Relaxed structures: LaCr6S8

In LaCr6S8, one S atom in 16 (3-fold site) was replaced by P, Cl or Se. All runs used one cell of 30 atoms, in which the atoms and the lattice relaxed.

LaCr6S8 (R-3), relaxed in r2SCAN:
{"group": "R-3", "cell": {"a": 8.793, "c": 11.071}, "sites": [["Cr", "18f", 0.0112, 0.1663, 0.4085], ["La", "3a", 0, 0, 0], ["S", "6c", 0, 0, 0.2526], ["S", "18f", 0.0124, 0.375, 0.2504]]}

LaCr6S8 (R-3), relaxed in HSE06:
{"group": "R-3", "cell": {"a": 8.753, "c": 11.051}, "sites": [["Cr", "18f", 0.0116, 0.1636, 0.4104], ["La", "3a", 0, 0, 0], ["S", "6c", 0, 0, 0.2532], ["S", "18f", 0.012, 0.3754, 0.2501]]}

P substituting for S (3-fold site) in LaCr6S8 (R-3), 1 in 16, relaxed in r2SCAN:
{"group": "R3", "cell": {"a": 8.76, "c": 22.294}, "sites": [["Cr", "9b", 0.0101, 0.1653, 0.7951], ["Cr", "9b", 0.0111, 0.166, 0.2963], ["Cr", "9b", 0.1661, 0.1566, 0.7044], ["Cr", "9b", 0.1667, 0.1548, 0.2042], ["La", "3a", 0, 0, 0.5005], ["La", "3a", 0, 0, 0.9981], ["P", "3a", 0, 0, 0.1256], ["S", "3a", 0, 0, 0.3739], ["S", "3a", 0, 0, 0.6267], ["S", "3a", 0, 0, 0.8724], ["S", "9b", 0.0115, 0.3739, 0.3752], ["S", "9b", 0.0123, 0.3737, 0.8761], ["S", "9b", 0.0357, 0.6911, 0.4575], ["S", "9b", 0.0402, 0.6944, 0.9589]]}

P substituting for S (3-fold site) in LaCr6S8 (R-3), 1 in 16, relaxed in PBEsol:
{"group": "R3", "cell": {"a": 8.547, "c": 22.069}, "sites": [["Cr", "9b", 0.011, 0.173, 0.7971], ["Cr", "9b", 0.0117, 0.1735, 0.2979], ["Cr", "9b", 0.1712, 0.678, 0.3693], ["Cr", "9b", 0.1713, 0.6793, 0.8693], ["La", "3a", 0, 0, 0.5003], ["La", "3a", 0, 0, 0.9982], ["P", "3a", 0, 0, 0.1248], ["S", "3a", 0, 0, 0.3742], ["S", "3a", 0, 0, 0.6263], ["S", "3a", 0, 0, 0.8729], ["S", "9b", 0.009, 0.3714, 0.3765], ["S", "9b", 0.0098, 0.3709, 0.8766], ["S", "9b", 0.0334, 0.6901, 0.4566], ["S", "9b", 0.0375, 0.6936, 0.9577]]}

P substituting for S (3-fold site) in LaCr6S8 (R-3), 1 in 16, relaxed in HSE06:
{"group": "R3", "cell": {"a": 8.713, "c": 22.27}, "sites": [["Cr", "9b", 0.01, 0.1621, 0.7937], ["Cr", "9b", 0.0118, 0.1642, 0.2958], ["Cr", "9b", 0.1634, 0.1541, 0.7052], ["Cr", "9b", 0.1639, 0.1512, 0.2051], ["La", "3a", 0, 0, 0.5008], ["La", "3a", 0, 0, 0.9974], ["P", "3a", 0, 0, 0.1257], ["S", "3a", 0, 0, 0.3735], ["S", "3a", 0, 0, 0.6268], ["S", "3a", 0, 0, 0.8721], ["S", "9b", 0.0103, 0.3733, 0.375], ["S", "9b", 0.0123, 0.3743, 0.8769], ["S", "9b", 0.0337, 0.6903, 0.4572], ["S", "9b", 0.041, 0.6954, 0.9589]]}

Cl substituting for S (3-fold site) in LaCr6S8 (R-3), 1 in 16, relaxed in r2SCAN:
{"group": "R3", "cell": {"a": 8.796, "c": 22.195}, "sites": [["Cl", "3a", 0, 0, 0.124], ["Cr", "9b", 0.011, 0.166, 0.2961], ["Cr", "9b", 0.0113, 0.1663, 0.7951], ["Cr", "9b", 0.1661, 0.1549, 0.2061], ["Cr", "9b", 0.1664, 0.1541, 0.7042], ["La", "3a", 0, 0, 0.5001], ["La", "3a", 0, 0, 0.9968], ["S", "3a", 0, 0, 0.374], ["S", "3a", 0, 0, 0.6262], ["S", "3a", 0, 0, 0.873], ["S", "9b", 0.0114, 0.3755, 0.3743], ["S", "9b", 0.0135, 0.3761, 0.8747], ["S", "9b", 0.042, 0.6967, 0.459], ["S", "9b", 0.0423, 0.6964, 0.959]]}

Cl substituting for S (3-fold site) in LaCr6S8 (R-3), 1 in 16, relaxed in PBEsol:
{"group": "R3", "cell": {"a": 8.598, "c": 21.94}, "sites": [["Cl", "3a", 0, 0, 0.8752], ["Cr", "9b", 0.0121, 0.8394, 0.7959], ["Cr", "9b", 0.0133, 0.84, 0.2974], ["Cr", "9b", 0.1726, 0.4939, 0.3691], ["Cr", "9b", 0.1729, 0.4934, 0.8697], ["La", "3a", 0, 0, 0.0022], ["La", "3a", 0, 0, 0.4999], ["S", "3a", 0, 0, 0.1265], ["S", "3a", 0, 0, 0.374], ["S", "3a", 0, 0, 0.6259], ["S", "9b", 0.0096, 0.6352, 0.8753], ["S", "9b", 0.0103, 0.6366, 0.3755], ["S", "9b", 0.0404, 0.3442, 0.4577], ["S", "9b", 0.0405, 0.3429, 0.9582]]}

Cl substituting for S (3-fold site) in LaCr6S8 (R-3), 1 in 16, relaxed in HSE06:
{"group": "R3", "cell": {"a": 8.761, "c": 22.148}, "sites": [["Cl", "3a", 0, 0, 0.1241], ["Cr", "9b", 0.0112, 0.1631, 0.2952], ["Cr", "9b", 0.0116, 0.1639, 0.7943], ["Cr", "9b", 0.1636, 0.151, 0.7051], ["Cr", "9b", 0.1639, 0.1526, 0.2069], ["La", "3a", 0, 0, 0.5001], ["La", "3a", 0, 0, 0.9966], ["S", "3a", 0, 0, 0.3737], ["S", "3a", 0, 0, 0.6266], ["S", "3a", 0, 0, 0.8728], ["S", "9b", 0.0113, 0.3756, 0.3743], ["S", "9b", 0.0131, 0.376, 0.8748], ["S", "9b", 0.0423, 0.6965, 0.9592], ["S", "9b", 0.0423, 0.6971, 0.4589]]}

Se substituting for S (3-fold site) in LaCr6S8 (R-3), 1 in 16, relaxed in r2SCAN:
{"group": "R3", "cell": {"a": 8.8, "c": 22.334}, "sites": [["Cr", "9b", 0.0111, 0.166, 0.2965], ["Cr", "9b", 0.012, 0.1665, 0.7948], ["Cr", "9b", 0.1662, 0.1547, 0.7044], ["Cr", "9b", 0.1669, 0.1557, 0.2061], ["La", "3a", 0, 0, 0.5004], ["La", "3a", 0, 0, 0.995], ["S", "3a", 0, 0, 0.374], ["S", "3a", 0, 0, 0.6268], ["S", "3a", 0, 0, 0.8717], ["S", "9b", 0.0125, 0.3758, 0.3745], ["S", "9b", 0.013, 0.3753, 0.8757], ["S", "9b", 0.0417, 0.6955, 0.9593], ["S", "9b", 0.043, 0.6974, 0.4585], ["Se", "3a", 0, 0, 0.1226]]}

Se substituting for S (3-fold site) in LaCr6S8 (R-3), 1 in 16, relaxed in PBEsol:
{"group": "R3", "cell": {"a": 8.587, "c": 22.1}, "sites": [["Cr", "9b", 0.0121, 0.8375, 0.7959], ["Cr", "9b", 0.0127, 0.8392, 0.2972], ["Cr", "9b", 0.172, 0.4934, 0.3686], ["Cr", "9b", 0.1723, 0.4926, 0.8699], ["La", "3a", 0, 0, 0.0049], ["La", "3a", 0, 0, 0.4995], ["S", "3a", 0, 0, 0.1279], ["S", "3a", 0, 0, 0.3734], ["S", "3a", 0, 0, 0.6257], ["S", "9b", 0.0099, 0.6362, 0.8756], ["S", "9b", 0.0111, 0.6388, 0.375], ["S", "9b", 0.0393, 0.3442, 0.4569], ["S", "9b", 0.0398, 0.3429, 0.9577], ["Se", "3a", 0, 0, 0.8778]]}

Se substituting for S (3-fold site) in LaCr6S8 (R-3), 1 in 16, relaxed in HSE06:
{"group": "R3", "cell": {"a": 8.758, "c": 22.301}, "sites": [["Cr", "9b", 0.0118, 0.8476, 0.793], ["Cr", "9b", 0.0119, 0.8481, 0.2948], ["Cr", "9b", 0.1635, 0.0114, 0.7043], ["Cr", "9b", 0.1639, 0.0125, 0.2063], ["La", "3a", 0, 0, 0.0051], ["La", "3a", 0, 0, 0.4995], ["S", "3a", 0, 0, 0.1286], ["S", "3a", 0, 0, 0.3729], ["S", "3a", 0, 0, 0.6262], ["S", "9b", 0.0116, 0.6352, 0.8752], ["S", "9b", 0.0125, 0.6371, 0.374], ["S", "9b", 0.0421, 0.3456, 0.4572], ["S", "9b", 0.043, 0.3451, 0.9587], ["Se", "3a", 0, 0, 0.877]]}
